Relaxed structures: P6/mmm NbB2(0001) on Cmcm CaSO4(001)

8 cells of NbB2(0001) on 3 of CaSO4(001), with [11-20] along [010]; the film is strained by −0.3% and −2.9% in the plane and +1.7% along its normal. The learned potential PET-MAD placed the film on the substrate, for up to three pairs of terminations. DFT then relaxed up to 6 Å on each side of the interface, with the rest of the substrate held and the rest of the film rigid, and the same atoms of each slab alone.

The interface (64 B, 18 Ca, 32 Nb, 72 O and 18 S atoms), relaxed in r2SCAN+rVV10:
204
Lattice="-4.1084 4.6169 0 -5.7284 -9.2339 0 0 0 48" pbc="T T F"
O -5.979 -3.744 7.319
O -5.439 0.873 7.319
O -0.79 0.873 7.319
O -6.846 -6.206 8.431
O -8.076 -3.164 8.437
O -3.428 -3.164 8.437
S -6.593 -3.049 8.45
S -1.944 -3.049 8.45
O -6.306 -1.589 8.431
O -1.658 -1.589 8.431
O -2.888 1.453 8.437
S -1.405 1.568 8.45
Ca -4.59 -5.302 8.54
Ca -4.05 -0.685 8.54
Ca -3.51 3.932 8.54
O -6.045 -3.658 9.695
O -5.505 0.959 9.695
O -0.857 0.959 9.695
O -4.339 -5.573 10.808
O -3.799 -0.956 10.808
O -3.259 3.661 10.808
O -6.93 -6.093 12.001
Ca -5.799 -3.93 11.984
O -8.171 -3.06 11.999
O -3.522 -3.06 11.999
S -7.861 -1.615 11.996
S -3.213 -1.615 11.996
O -6.39 -1.476 12.001
O -1.742 -1.476 12.001
Ca -5.259 0.687 11.984
Ca -0.611 0.687 11.984
O -2.982 1.557 11.999
S -2.673 3.002 11.996
O -4.347 -5.563 13.173
O -3.807 -0.946 13.173
O -3.267 3.671 13.173
O -6.03 -3.671 14.299
O -5.49 0.946 14.299
O -0.842 0.946 14.299
O -6.851 -6.185 15.479
Ca -4.575 -5.307 15.479
O -8.086 -3.148 15.479
O -3.438 -3.148 15.479
S -6.618 -3.011 15.479
S -1.969 -3.011 15.479
O -6.311 -1.568 15.479
O -1.662 -1.568 15.479
Ca -4.035 -0.69 15.479
O -2.898 1.469 15.479
S -1.429 1.606 15.479
Ca -3.495 3.927 15.479
O -6.03 -3.671 16.658
O -5.49 0.946 16.658
O -0.842 0.946 16.658
O -4.347 -5.563 17.785
O -3.807 -0.946 17.785
O -3.267 3.671 17.785
O -6.939 -6.086 18.964
Ca -5.802 -3.927 18.964
O -8.175 -3.049 18.964
O -3.526 -3.049 18.964
S -7.868 -1.606 18.964
S -3.219 -1.606 18.964
O -6.399 -1.469 18.964
O -1.751 -1.469 18.964
Ca -5.262 0.69 18.964
Ca -0.614 0.69 18.964
O -2.986 1.568 18.964
S -2.679 3.011 18.964
O -4.347 -5.563 20.144
O -3.807 -0.946 20.144
O -3.267 3.671 20.144
O -6.03 -3.671 21.27
O -5.49 0.946 21.27
O -0.842 0.946 21.27
O -6.866 -6.176 22.45
Ca -4.589 -5.293 22.407
O -8.093 -3.151 22.447
Ca -9.225 -5.294 22.454
O -3.447 -3.136 22.451
S -6.62 -3.013 22.459
S -1.972 -3.009 22.455
O -6.311 -1.566 22.452
O -1.659 -1.563 22.465
Ca -4.05 -0.69 22.456
O -2.906 1.463 22.459
S -1.434 1.609 22.454
O -6.565 -8.281 23.636
O -6.028 -3.681 23.635
O -5.499 0.936 23.635
O -4.352 -5.593 24.649
O -8.992 -5.522 24.792
O -3.869 -0.948 24.801
O -8.145 -3.117 25.768
S -7.827 -1.679 25.778
O -6.361 -1.528 25.758
O -1.714 -1.478 25.772
O -3.01 1.513 25.779
S -3.172 -1.604 25.918
S -2.722 2.948 25.926
O -6.981 -6.123 26.031
Ca -5.767 -3.993 26.005
O -3.504 -3.046 25.983
Ca -5.285 0.666 25.968
Ca -0.616 0.69 25.965
O -4.309 -5.624 26.963
O -3.621 -0.915 27.185
O -3.39 3.485 27.169
Nb -4.176 -5.75 29.136
Nb -7.158 -6.318 29.211
Nb -9.186 -4.065 29.225
Nb -3.268 -2.847 29.206
Nb -5.27 -0.581 29.225
Nb -2.365 0.012 29.197
Nb -4.378 2.35 29.193
Nb -6.236 -3.437 29.311
B -5.474 -6.911 30.714
B -5.84 -5.192 30.745
B -2.873 -4.595 30.713
B -4.537 -4.031 30.743
B -7.921 -2.856 30.749
B -6.618 -1.694 30.749
B -1.957 -1.714 30.734
B -0.665 -0.559 30.738
B -4.014 0.598 30.742
B -5.685 1.177 30.725
B -1.044 1.168 30.727
B -2.717 1.748 30.737
B -8.82 -5.758 30.767
B -7.525 -4.603 30.774
B -4.927 -2.291 30.774
B -3.63 -1.14 30.77
Nb -7.15 -6.332 32.435
Nb -4.176 -5.752 32.447
Nb -9.202 -4.022 32.437
Nb -6.228 -3.445 32.43
Nb -3.254 -2.867 32.437
Nb -5.309 -0.559 32.438
Nb -2.333 0.019 32.435
Nb -4.396 2.324 32.435
B -5.471 -6.907 34.115
B -5.851 -5.177 34.115
B -7.525 -4.599 34.115
B -2.878 -4.6 34.115
B -4.552 -4.022 34.115
B -7.905 -2.869 34.115
B -4.933 -2.292 34.115
B -6.607 -1.713 34.115
B -1.96 -1.714 34.115
B -3.634 -1.136 34.115
B -0.661 -0.559 34.115
B -4.014 0.594 34.115
B -5.688 1.173 34.115
B -1.041 1.171 34.115
B -2.715 1.75 34.115
B -3.095 3.48 34.115
Nb -7.147 -6.331 35.802
Nb -4.175 -5.754 35.802
Nb -9.201 -4.022 35.802
Nb -6.229 -3.445 35.802
Nb -3.256 -2.868 35.802
Nb -5.31 -0.56 35.802
Nb -2.337 0.017 35.802
Nb -4.392 2.326 35.802
B -5.472 -6.909 37.48
B -5.852 -5.178 37.48
B -7.526 -4.601 37.48
B -2.879 -4.601 37.48
B -4.553 -4.024 37.48
B -7.906 -2.87 37.48
B -4.934 -2.293 37.48
B -6.607 -1.715 37.48
B -1.961 -1.716 37.48
B -3.634 -1.138 37.48
B -0.662 -0.561 37.48
B -4.015 0.593 37.48
B -5.689 1.17 37.48
B -1.042 1.17 37.48
B -2.716 1.748 37.48
B -3.096 3.478 37.48
Nb -7.147 -6.333 39.171
Nb -4.175 -5.756 39.171
Nb -9.202 -4.025 39.171
Nb -6.229 -3.448 39.171
Nb -3.256 -2.871 39.171
Nb -5.31 -0.562 39.171
Nb -2.338 0.015 39.171
Nb -4.392 2.323 39.171
B -5.472 -6.91 40.83
B -5.85 -5.18 40.83
B -7.527 -4.602 40.83
B -2.878 -4.603 40.83
B -4.554 -4.025 40.83
B -7.905 -2.872 40.83
B -4.932 -2.294 40.83
B -6.608 -1.716 40.83
B -1.959 -1.717 40.83
B -3.635 -1.139 40.83
B -0.662 -0.562 40.83
B -4.013 0.591 40.83
B -5.689 1.169 40.83
B -1.041 1.168 40.83
B -2.717 1.746 40.83
B -3.095 3.477 40.83

The strained slab of P6/mmm NbB2(0001) alone (64 B and 32 Nb atoms), relaxed in r2SCAN+rVV10:
96
Lattice="-4.1084 4.6169 0 -5.7284 -9.2339 0 0 0 25.6" pbc="T T F"
Nb -7.166 -6.327 7.013
Nb -4.193 -5.75 7.013
Nb -9.22 -4.018 7.013
Nb -6.247 -3.441 7.013
Nb -3.275 -2.864 7.013
Nb -5.329 -0.556 7.013
Nb -2.356 0.022 7.013
Nb -4.41 2.33 7.013
B -5.489 -6.903 8.533
B -5.87 -5.173 8.533
B -7.543 -4.595 8.533
B -2.898 -4.596 8.533
B -4.57 -4.017 8.533
B -7.925 -2.865 8.533
B -4.952 -2.287 8.533
B -6.625 -1.709 8.533
B -1.979 -1.71 8.533
B -3.652 -1.132 8.533
B -0.679 -0.555 8.533
B -4.033 0.598 8.533
B -5.706 1.177 8.533
B -1.06 1.175 8.533
B -2.733 1.754 8.533
B -3.115 3.484 8.533
Nb -7.166 -6.327 10.222
Nb -4.193 -5.749 10.222
Nb -9.22 -4.018 10.222
Nb -6.247 -3.441 10.222
Nb -3.275 -2.864 10.222
Nb -5.329 -0.555 10.222
Nb -2.356 0.022 10.222
Nb -4.41 2.33 10.222
B -5.489 -6.903 11.904
B -5.87 -5.173 11.904
B -7.543 -4.595 11.904
B -2.897 -4.596 11.904
B -4.571 -4.017 11.904
B -7.924 -2.865 11.904
B -4.951 -2.287 11.904
B -6.625 -1.709 11.904
B -1.978 -1.71 11.904
B -3.652 -1.132 11.904
B -0.679 -0.555 11.904
B -4.033 0.598 11.904
B -5.706 1.177 11.904
B -1.06 1.175 11.904
B -2.734 1.754 11.904
B -3.114 3.484 11.904
Nb -7.166 -6.327 13.591
Nb -4.193 -5.75 13.591
Nb -9.22 -4.018 13.591
Nb -6.247 -3.441 13.591
Nb -3.274 -2.864 13.591
Nb -5.329 -0.556 13.591
Nb -2.356 0.022 13.591
Nb -4.41 2.33 13.591
B -5.49 -6.905 15.269
B -5.871 -5.174 15.269
B -7.544 -4.596 15.269
B -2.898 -4.597 15.269
B -4.571 -4.019 15.269
B -7.925 -2.866 15.269
B -4.952 -2.289 15.269
B -6.626 -1.711 15.269
B -1.979 -1.711 15.269
B -3.653 -1.134 15.269
B -0.68 -0.557 15.269
B -4.034 0.597 15.269
B -5.707 1.175 15.269
B -1.061 1.174 15.269
B -2.734 1.752 15.269
B -3.115 3.483 15.269
Nb -7.166 -6.329 16.96
Nb -4.193 -5.752 16.96
Nb -9.22 -4.021 16.96
Nb -6.247 -3.444 16.96
Nb -3.275 -2.867 16.96
Nb -5.329 -0.558 16.96
Nb -2.356 0.019 16.96
Nb -4.41 2.328 16.96
B -5.491 -6.906 18.619
B -5.869 -5.176 18.619
B -7.545 -4.598 18.619
B -2.896 -4.599 18.619
B -4.572 -4.021 18.619
B -7.923 -2.867 18.619
B -4.95 -2.29 18.619
B -6.626 -1.712 18.619
B -1.978 -1.713 18.619
B -3.654 -1.135 18.619
B -0.681 -0.558 18.619
B -4.032 0.595 18.619
B -5.708 1.173 18.619
B -1.059 1.172 18.619
B -2.735 1.751 18.619
B -3.113 3.481 18.619

The interface (64 B, 18 Ca, 32 Nb, 72 O and 18 S atoms), relaxed in r2SCAN+rVV10:
204
Lattice="-4.1084 4.6169 0 -5.7284 -9.2339 0 0 0 48" pbc="T T F"
O -5.979 -3.744 6.917
O -5.439 0.873 6.917
O -0.79 0.873 6.917
O -6.846 -6.206 8.028
O -8.076 -3.164 8.034
O -3.428 -3.164 8.034
S -6.593 -3.049 8.047
S -1.944 -3.049 8.047
O -6.306 -1.589 8.028
O -1.658 -1.589 8.028
O -2.888 1.453 8.034
S -1.405 1.568 8.047
Ca -4.59 -5.302 8.137
Ca -4.05 -0.685 8.137
Ca -3.51 3.932 8.137
O -6.045 -3.658 9.292
O -5.505 0.959 9.292
O -0.857 0.959 9.292
O -4.339 -5.573 10.405
O -3.799 -0.956 10.405
O -3.259 3.661 10.405
O -6.93 -6.093 11.598
Ca -5.799 -3.93 11.581
O -8.171 -3.06 11.596
O -3.522 -3.06 11.596
S -7.861 -1.615 11.594
S -3.213 -1.615 11.594
O -6.39 -1.476 11.598
O -1.742 -1.476 11.598
Ca -5.259 0.687 11.581
Ca -0.611 0.687 11.581
O -2.982 1.557 11.596
S -2.673 3.002 11.594
O -4.347 -5.563 12.77
O -3.807 -0.946 12.77
O -3.267 3.671 12.77
O -6.03 -3.671 13.896
O -5.49 0.946 13.896
O -0.842 0.946 13.896
O -6.851 -6.185 15.076
Ca -4.575 -5.307 15.076
O -8.086 -3.148 15.076
O -3.438 -3.148 15.076
S -6.618 -3.011 15.076
S -1.969 -3.011 15.076
O -6.311 -1.568 15.076
O -1.662 -1.568 15.076
Ca -4.035 -0.69 15.076
O -2.898 1.469 15.076
S -1.429 1.606 15.076
Ca -3.495 3.927 15.076
O -6.03 -3.671 16.256
O -5.49 0.946 16.256
O -0.842 0.946 16.256
O -4.347 -5.563 17.382
O -3.807 -0.946 17.382
O -3.267 3.671 17.382
O -6.939 -6.086 18.562
Ca -5.802 -3.927 18.562
O -8.175 -3.049 18.562
O -3.526 -3.049 18.562
S -7.868 -1.606 18.562
S -3.219 -1.606 18.562
O -6.399 -1.469 18.562
O -1.751 -1.469 18.562
Ca -5.262 0.69 18.562
Ca -0.614 0.69 18.562
O -2.986 1.568 18.562
S -2.679 3.011 18.562
O -4.347 -5.563 19.741
O -3.807 -0.946 19.741
O -3.267 3.671 19.741
O -6.03 -3.671 20.868
O -5.49 0.946 20.868
O -0.842 0.946 20.868
S -7.161 -7.619 22.047
O -6.85 -6.174 22.042
Ca -9.224 -5.299 22.045
Ca -4.574 -5.301 22.048
O -8.091 -3.141 22.049
O -3.443 -3.141 22.047
S -6.619 -3.003 22.048
S -1.972 -3.003 22.048
O -6.309 -1.558 22.044
O -1.661 -1.558 22.044
Ca -4.035 -0.683 22.047
O -2.904 1.477 22.047
O -6.573 -8.278 23.236
O -6.029 -3.662 23.236
O -5.492 0.955 23.236
O -8.971 -5.555 24.33
O -4.317 -5.557 24.336
O -3.789 -0.951 24.333
Ca -6.335 -8.519 25.521
Ca -5.789 -3.91 25.519
Ca -5.257 0.709 25.521
S -8.431 -6.166 25.571
O -6.947 -6.05 25.605
O -8.174 -3.017 25.598
O -3.53 -3.009 25.623
S -7.888 -1.556 25.579
S -3.238 -1.55 25.577
O -6.404 -1.436 25.615
O -1.754 -1.435 25.596
O -2.994 1.608 25.6
O -9.056 -5.465 26.696
O -4.409 -5.482 26.705
O -3.851 -0.837 26.7
B -5.737 -7.091 29.424
B -6.12 -5.356 29.434
B -7.783 -4.776 29.444
B -3.142 -4.781 29.438
B -4.821 -4.197 29.44
B -8.169 -3.052 29.428
B -5.2 -2.477 29.433
B -6.868 -1.897 29.432
B -2.223 -1.9 29.438
B -3.896 -1.32 29.45
B -0.929 -0.74 29.439
B -4.284 0.419 29.446
B -5.953 0.99 29.419
B -1.304 0.99 29.415
B -2.981 1.567 29.435
B -3.364 3.292 29.45
Nb -7.413 -6.511 31.108
Nb -4.44 -5.934 31.093
Nb -9.464 -4.207 31.106
Nb -6.494 -3.625 31.124
Nb -3.521 -3.05 31.113
Nb -5.574 -0.744 31.11
Nb -2.604 -0.164 31.104
Nb -4.658 2.145 31.117
B -5.735 -7.088 32.748
B -1.307 0.988 32.749
B -6.116 -5.361 32.751
B -7.791 -4.78 32.754
B -3.145 -4.784 32.751
B -4.816 -4.204 32.753
B -8.172 -3.051 32.751
B -5.198 -2.474 32.755
B -6.873 -1.893 32.752
B -2.226 -1.896 32.754
B -3.899 -1.317 32.754
B -0.926 -0.739 32.752
B -4.279 0.411 32.753
B -5.953 0.991 32.753
B -2.98 1.569 32.752
B -3.36 3.297 32.754
Nb -7.413 -6.513 34.433
Nb -4.44 -5.935 34.433
Nb -9.467 -4.204 34.433
Nb -6.494 -3.627 34.433
Nb -3.521 -3.05 34.433
Nb -5.576 -0.741 34.433
Nb -2.603 -0.164 34.433
Nb -4.657 2.144 34.433
B -5.736 -7.089 36.121
B -6.117 -5.359 36.121
B -7.79 -4.78 36.121
B -3.144 -4.782 36.121
B -4.818 -4.203 36.121
B -8.171 -3.05 36.121
B -5.198 -2.473 36.121
B -6.872 -1.895 36.121
B -2.225 -1.896 36.121
B -3.899 -1.318 36.121
B -0.926 -0.741 36.121
B -4.279 0.412 36.121
B -5.953 0.991 36.121
B -1.307 0.989 36.121
B -2.981 1.568 36.121
B -3.361 3.298 36.121
Nb -7.412 -6.512 37.79
Nb -4.439 -5.935 37.79
Nb -9.466 -4.204 37.79
Nb -6.493 -3.627 37.79
Nb -3.52 -3.05 37.79
Nb -5.574 -0.741 37.79
Nb -2.602 -0.164 37.79
Nb -4.656 2.144 37.79
B -5.736 -7.09 39.53
B -6.115 -5.358 39.532
B -7.79 -4.782 39.53
B -3.143 -4.781 39.532
B -4.818 -4.205 39.53
B -8.17 -3.049 39.532
B -5.197 -2.472 39.532
B -6.872 -1.897 39.53
B -2.224 -1.895 39.532
B -3.899 -1.319 39.53
B -0.926 -0.742 39.53
B -4.278 0.413 39.532
B -5.953 0.989 39.53
B -1.306 0.99 39.532
B -2.981 1.566 39.53
B -3.36 3.299 39.532
Nb -7.411 -6.513 41.045
Nb -4.438 -5.935 41.045
Nb -9.465 -4.204 41.045
Nb -6.492 -3.627 41.045
Nb -3.519 -3.05 41.045
Nb -5.574 -0.741 41.045
Nb -2.601 -0.164 41.045
Nb -4.655 2.144 41.045

The strained slab of P6/mmm NbB2(0001) alone (64 B and 32 Nb atoms), relaxed in r2SCAN+rVV10:
96
Lattice="-4.1084 4.6169 0 -5.7284 -9.2339 0 0 0 25.6" pbc="T T F"
B -5.736 -7.086 7.013
B -6.118 -5.357 7.012
B -7.79 -4.777 7.013
B -3.145 -4.78 7.012
B -4.817 -4.2 7.013
B -8.172 -3.048 7.012
B -5.199 -2.471 7.012
B -6.871 -1.892 7.013
B -2.226 -1.894 7.012
B -3.899 -1.315 7.013
B -0.926 -0.738 7.013
B -4.28 0.414 7.012
B -5.953 0.994 7.013
B -1.308 0.991 7.012
B -2.98 1.571 7.013
B -3.362 3.3 7.012
Nb -7.413 -6.51 8.688
Nb -4.44 -5.933 8.688
Nb -9.467 -4.202 8.688
Nb -6.494 -3.624 8.688
Nb -3.522 -3.047 8.688
Nb -5.576 -0.739 8.688
Nb -2.603 -0.162 8.688
Nb -4.657 2.147 8.688
B -5.736 -7.086 10.329
B -6.117 -5.357 10.329
B -7.79 -4.777 10.329
B -3.144 -4.78 10.329
B -4.817 -4.2 10.329
B -8.171 -3.049 10.329
B -5.198 -2.471 10.329
B -6.872 -1.892 10.329
B -2.226 -1.894 10.329
B -3.899 -1.314 10.329
B -0.926 -0.737 10.329
B -4.28 0.414 10.329
B -5.953 0.994 10.329
B -1.307 0.991 10.329
B -2.98 1.571 10.329
B -3.361 3.3 10.329
Nb -7.413 -6.51 12.008
Nb -4.44 -5.933 12.008
Nb -9.467 -4.201 12.008
Nb -6.494 -3.624 12.008
Nb -3.522 -3.047 12.008
Nb -5.576 -0.739 12.008
Nb -2.603 -0.162 12.008
Nb -4.657 2.147 12.008
B -5.736 -7.086 13.696
B -6.117 -5.356 13.696
B -7.791 -4.778 13.696
B -3.144 -4.779 13.696
B -4.818 -4.201 13.696
B -8.171 -3.048 13.696
B -5.198 -2.471 13.696
B -6.872 -1.892 13.696
B -2.225 -1.893 13.696
B -3.899 -1.315 13.696
B -0.926 -0.738 13.696
B -4.28 0.415 13.696
B -5.954 0.993 13.696
B -1.307 0.992 13.696
B -2.981 1.57 13.696
B -3.361 3.301 13.696
Nb -7.412 -6.51 15.365
Nb -4.439 -5.933 15.365
Nb -9.466 -4.201 15.365
Nb -6.493 -3.624 15.365
Nb -3.52 -3.047 15.365
Nb -5.575 -0.739 15.365
Nb -2.602 -0.161 15.365
Nb -4.656 2.147 15.365
B -5.736 -7.088 17.105
B -6.115 -5.355 17.107
B -7.791 -4.779 17.105
B -3.143 -4.778 17.107
B -4.818 -4.202 17.105
B -8.17 -3.047 17.107
B -5.197 -2.47 17.107
B -6.872 -1.894 17.105
B -2.224 -1.893 17.107
B -3.899 -1.317 17.105
B -0.926 -0.74 17.105
B -4.278 0.416 17.107
B -5.954 0.992 17.105
B -1.306 0.993 17.107
B -2.981 1.569 17.105
B -3.36 3.302 17.107
Nb -7.411 -6.51 18.62
Nb -4.438 -5.933 18.62
Nb -9.465 -4.202 18.62
Nb -6.492 -3.624 18.62
Nb -3.52 -3.047 18.62
Nb -5.574 -0.739 18.62
Nb -2.601 -0.162 18.62
Nb -4.655 2.147 18.62
